Relaxed crystal structures

Cd2VTcO6 (P21/c), relaxed in r2SCAN+U:
{"group": "P2_1/n", "cell": {"a": 5.326, "b": 5.39, "c": 7.704, "beta": 90.4}, "sites": [["Cd", "4e", 0.9943, 0.0398, 0.2509], ["V", "2b", 0.5, 0, 0], ["Tc", "2c", 0, 0.5, 0], ["O", "4e", 0.092, 0.4649, 0.2521], ["O", "4e", 0.6942, 0.2987, 0.0527], ["O", "4e", 0.2057, 0.1931, 0.9539]]}

V5O6 (C2/m), relaxed in r2SCAN+U:
{"group": "C2/m", "cell": {"a": 9.377, "b": 4.223, "c": 6.04, "beta": 108.93}, "sites": [["V", "2a", 0, 0, 0], ["V", "4i", 0.3374, 0, 0.6576], ["V", "4i", 0.3469, 0, 0.1818], ["O", "2b", 0, 0.5, 0], ["O", "2d", 0, 0.5, 0.5], ["O", "4i", 0.1821, 0, 0.3223], ["O", "4i", 0.1832, 0, 0.8565]]}

Fe3V2O8 (C2/m), relaxed in r2SCAN+U:
{"group": "C2/m", "cell": {"a": 10.184, "b": 5.793, "c": 5.829, "beta": 124.29}, "sites": [["Fe", "2c", 0, 0, 0.5], ["Fe", "4i", 0.3841, 0, 0.6266], ["V", "4e", 0.25, 0.25, 0], ["O", "4i", 0.2543, 0, 0.2268], ["O", "4i", 0.2449, 0, 0.7521], ["O", "8j", 0.0193, 0.2458, 0.7524]]}
